Relaxed structures: Pnma SrTa2O6(001) on Fm-3m PbSe(110)

1 cell of SrTa2O6(001) on 3 of PbSe(110), with [010] along [1-1-2]; the film is strained by −1.3% and −3.3% in the plane and +2.3% along its normal. The learned potential PET-MAD placed the film on the substrate, for up to three pairs of terminations. DFT then relaxed up to 6 Å on each side of the interface, with the rest of the substrate held and the rest of the film rigid, and the same atoms of each slab alone.

The interface (84 O, 33 Pb, 33 Se, 14 Sr and 28 Ta atoms), relaxed in r2SCAN+rVV10:
192
Lattice="4.3452 6.145 0 -8.6904 6.145 0 0 0 57.6" pbc="T T F"
Pb 0.002 0.197 7.236
Se -0.003 2.987 7.198
Pb -4.344 6.342 7.236
Pb 0.002 6.342 7.236
Se -4.348 9.132 7.198
Se -0.003 9.132 7.198
Pb -2.175 3.083 9.142
Pb 2.17 3.083 9.142
Pb -2.175 9.228 9.142
Se -6.516 6.138 9.166
Se -2.171 6.138 9.166
Se 2.174 6.138 9.166
Pb 0.001 0.026 11.55
Pb -4.344 6.171 11.55
Pb 0.001 6.171 11.55
Se 0.002 3.039 11.55
Se -4.343 9.184 11.55
Se 0.002 9.185 11.55
Pb -2.173 3.072 13.632
Pb 2.173 3.073 13.632
Se -6.518 6.145 13.632
Se -2.173 6.145 13.632
Se 2.173 6.145 13.632
Pb -2.173 9.217 13.632
Pb 0 0 15.804
Se -4.345 3.072 15.804
Se 0 3.072 15.804
Pb -4.345 6.145 15.804
Pb 0 6.145 15.804
Se -4.345 9.217 15.804
Pb -2.173 3.072 17.977
Pb 2.173 3.073 17.977
Se -6.518 6.145 17.977
Se -2.173 6.145 17.977
Se 2.173 6.145 17.977
Pb -2.173 9.217 17.977
Pb 0 0 20.15
Se -4.345 3.072 20.15
Se 0 3.072 20.15
Pb -4.345 6.145 20.15
Pb 0 6.145 20.15
Se -4.345 9.217 20.15
Pb -2.173 3.072 22.322
Pb 2.173 3.073 22.322
Se -6.518 6.145 22.322
Se -2.173 6.145 22.322
Se 2.173 6.145 22.322
Pb -2.173 9.217 22.322
Se 0.046 3.081 24.437
Pb -4.352 6.127 24.422
Pb 0.025 6.116 24.42
Se -4.314 9.245 24.424
Se -0.025 9.233 24.373
Pb -4.348 12.239 24.427
Pb -2.2 3.03 26.67
Se 2.161 6.134 26.711
Se -2.282 6.158 26.746
Se -6.487 6.151 26.847
Pb -6.491 9.206 26.761
Pb -2.124 9.213 26.816
Se -0.048 3.139 28.484
Pb 0.011 5.924 28.649
Pb -4.361 6.051 28.683
Se -4.301 3.116 28.796
Se -4.16 9.191 28.872
Pb 4.278 6.072 28.957
O 2.879 4.777 30.746
O 0.822 1.646 30.896
O -3.025 11.321 31.01
O 0.321 6.213 31.399
O -1.499 3.68 31.479
O -5.215 8.143 31.702
Ta -4.237 9.86 31.651
Sr 0.59 8.739 31.791
Ta -6.519 6.713 31.893
O 2.732 7.205 32.086
Ta -0.315 2.5 32.201
Ta 1.842 5.477 32.179
Sr -1.942 5.906 32.36
O -2.814 9.143 32.7
O 1.039 3.791 32.755
O -5.266 5.546 32.76
O -5.034 10.686 33.146
O -7.474 7.177 33.381
O -3.243 4.149 33.677
O -0.729 7.726 33.654
O -3.385 6.923 34.071
O -0.895 2.505 34.161
O 1.604 6.043 34.163
Ta -4.58 5.471 34.625
Ta -2.426 8.549 34.592
O -0.949 5.203 34.667
Sr -6.333 9.039 34.711
Ta -2.055 3.66 35.134
Sr 3.965 6.308 35.096
Ta 0.128 6.763 35.129
O -1.435 10.15 35.054
O -3.916 9.135 35.641
O -5.61 6.695 35.671
O 1.131 8.338 35.703
O -3.4 4.942 36.101
O -1.539 7.606 36.075
O 0.961 1.892 36.525
O 2.809 4.512 36.527
O -3.251 11.443 36.916
O -1.273 3.616 36.967
O 0.438 6.044 36.973
Ta -6.418 6.736 37.513
Sr -0.362 9.4 37.528
Ta -4.218 9.844 37.512
O 2.975 7.038 37.567
O -5.257 8.252 37.939
Ta -0.212 2.411 37.99
Ta 1.934 5.446 37.992
Sr -1.921 5.888 37.969
O -5.351 5.529 38.532
O -2.719 9.24 38.525
O 0.973 3.844 38.589
O -7.589 7.253 38.978
O -5.09 10.776 38.978
O -3.243 4.18 39.393
O -0.744 7.703 39.394
O -1.009 2.457 39.836
O 1.627 6.169 39.845
O -3.374 6.919 39.782
O -0.911 5.177 40.434
Ta -4.557 5.484 40.379
Ta -2.411 8.52 40.378
Sr -6.265 8.963 40.4
Sr 3.984 6.331 40.841
O -1.369 10.11 40.805
Ta -2.076 3.658 40.858
Ta 0.126 6.766 40.858
O -5.617 6.688 41.405
O -3.906 9.12 41.398
O 1.093 8.369 41.457
O -3.384 4.963 41.844
O -1.536 7.585 41.843
O 0.961 1.892 42.263
O 2.809 4.512 42.265
O -1.273 3.616 42.705
O 0.438 6.044 42.711
O -3.251 11.443 42.654
Ta -6.418 6.736 43.251
O 2.975 7.038 43.305
Sr -0.362 9.4 43.265
Ta -4.218 9.844 43.25
Ta -0.212 2.411 43.728
Ta 1.934 5.446 43.73
Sr -1.921 5.888 43.707
O -5.257 8.252 43.677
O 0.973 3.844 44.327
O -5.351 5.529 44.27
O -2.719 9.24 44.263
O -7.589 7.253 44.716
O -5.09 10.776 44.716
O -3.201 4.194 45.156
O -0.745 7.663 45.156
O -3.421 6.952 45.511
O -1.008 2.447 45.583
O 1.635 6.178 45.587
Ta -4.576 5.495 46.102
Ta -2.431 8.524 46.098
Sr -6.261 8.962 46.243
O -0.859 5.141 46.281
Sr 4.248 6.139 46.508
O -1.326 10.079 46.509
Ta -2.041 3.64 46.651
Ta 0.163 6.754 46.651
O -5.77 6.594 47.087
O -3.864 9.286 47.085
O 1.051 8.399 47.215
O -3.413 5.001 47.562
O -1.578 7.594 47.561
O 0.694 1.883 47.919
O 2.735 4.763 47.919
O -1.43 3.588 48.577
O 0.416 6.194 48.575
O -3.116 11.347 48.572
Sr -0.526 9.514 48.843
O -5.418 8.364 48.933
Ta -6.288 6.675 49.119
Ta -4.115 9.748 49.117
Sr -2.414 6.241 49.313
Ta -0.141 2.379 49.46
Ta 1.987 5.385 49.46
O 2.78 7.176 49.791
O -2.738 8.772 49.849
O -4.909 5.702 49.851
O 0.763 3.995 50.136
O -7.526 7.358 50.4
O -5.172 10.685 50.399

The strained slab of Pnma SrTa2O6(001) alone (84 O, 14 Sr and 28 Ta atoms), relaxed in r2SCAN+rVV10:
126
Lattice="4.3452 6.145 0 -8.6904 6.145 0 0 0 33.6" pbc="T T F"
O 0.877 1.781 7.003
O 2.893 4.63 7.004
O -3.029 11.29 7.247
O -1.518 3.638 7.593
O 0.343 6.269 7.593
O -5.107 8.15 7.69
Ta -6.52 6.764 7.954
Ta -4.271 9.944 7.954
Sr 0.668 8.674 8.086
Ta -0.279 2.499 8.334
Ta 1.83 5.482 8.335
O 2.809 7.161 8.275
Sr -1.891 5.876 8.571
O -5.271 5.649 8.935
O -2.803 9.137 8.934
O 0.995 3.834 8.97
O -7.465 7.237 9.457
O -5.031 10.677 9.458
O -3.252 4.153 9.852
O -0.72 7.732 9.853
O -0.914 2.526 10.321
O 1.592 6.07 10.322
O -3.351 6.908 10.279
Ta -4.596 5.49 10.793
Ta -2.429 8.553 10.792
O -0.945 5.207 10.864
Sr -6.381 9.051 10.93
O -1.43 10.159 11.243
Ta -2.06 3.67 11.325
Sr 3.964 6.344 11.271
Ta 0.132 6.768 11.328
O -5.631 6.707 11.844
O -3.923 9.126 11.841
O 1.142 8.339 11.898
O -3.406 4.949 12.277
O -1.524 7.612 12.277
O 0.959 1.898 12.715
O 2.808 4.518 12.717
O -3.253 11.448 13.106
O -1.274 3.621 13.157
O 0.437 6.05 13.163
Ta -6.42 6.741 13.703
Sr -0.363 9.406 13.717
Ta -4.22 9.849 13.702
O 2.974 7.043 13.757
O -5.258 8.257 14.129
Ta -0.213 2.417 14.18
Ta 1.933 5.452 14.182
Sr -1.923 5.894 14.159
O -5.352 5.535 14.722
O -2.72 9.246 14.715
O 0.972 3.849 14.779
O -7.59 7.258 15.168
O -5.092 10.781 15.168
O -3.244 4.185 15.583
O -0.746 7.709 15.584
O -1.011 2.462 16.026
O 1.625 6.174 16.035
O -3.376 6.925 15.972
O -0.913 5.183 16.623
Ta -4.558 5.489 16.569
Ta -2.412 8.525 16.568
Sr -6.266 8.968 16.59
Ta -2.078 3.663 17.048
Sr 3.983 6.336 17.031
Ta 0.124 6.771 17.048
O -1.37 10.115 16.995
O -5.619 6.694 17.595
O 1.091 8.375 17.647
O -3.908 9.125 17.587
O -3.385 4.969 18.034
O -1.538 7.59 18.033
O 0.959 1.898 18.453
O 2.808 4.518 18.454
O -3.253 11.448 18.844
O -1.274 3.621 18.895
O 0.437 6.05 18.901
Ta -6.42 6.741 19.441
Ta -4.22 9.849 19.44
O 2.974 7.043 19.495
Sr -0.363 9.406 19.455
Ta -0.213 2.417 19.918
Ta 1.933 5.452 19.919
Sr -1.923 5.894 19.897
O -5.258 8.257 19.867
O 0.972 3.849 20.517
O -5.352 5.535 20.46
O -2.72 9.246 20.453
O -7.59 7.258 20.906
O -5.092 10.781 20.906
O -3.202 4.199 21.346
O -0.746 7.668 21.346
O -3.423 6.957 21.701
O -1.01 2.453 21.773
O 1.634 6.183 21.777
Ta -4.577 5.501 22.292
Ta -2.433 8.53 22.288
Sr -6.263 8.967 22.433
O -0.861 5.146 22.471
Sr 4.247 6.145 22.698
O -1.327 10.084 22.699
Ta -2.042 3.645 22.84
Ta 0.161 6.759 22.841
O -5.772 6.6 23.277
O -3.866 9.292 23.275
O 1.049 8.404 23.405
O -3.414 5.006 23.753
O -1.58 7.6 23.751
O 0.693 1.889 24.109
O 2.733 4.768 24.109
O -1.432 3.593 24.767
O 0.414 6.2 24.765
O -3.118 11.352 24.762
Sr -0.527 9.519 25.034
O -5.419 8.37 25.122
Ta -6.289 6.681 25.309
Ta -4.116 9.754 25.307
Sr -2.416 6.246 25.503
Ta -0.143 2.385 25.65
Ta 1.985 5.39 25.65
O -4.91 5.708 26.041
O 2.779 7.182 25.981
O -2.74 8.778 26.039
O 0.762 4.001 26.326
O -7.528 7.363 26.59
O -5.173 10.69 26.589
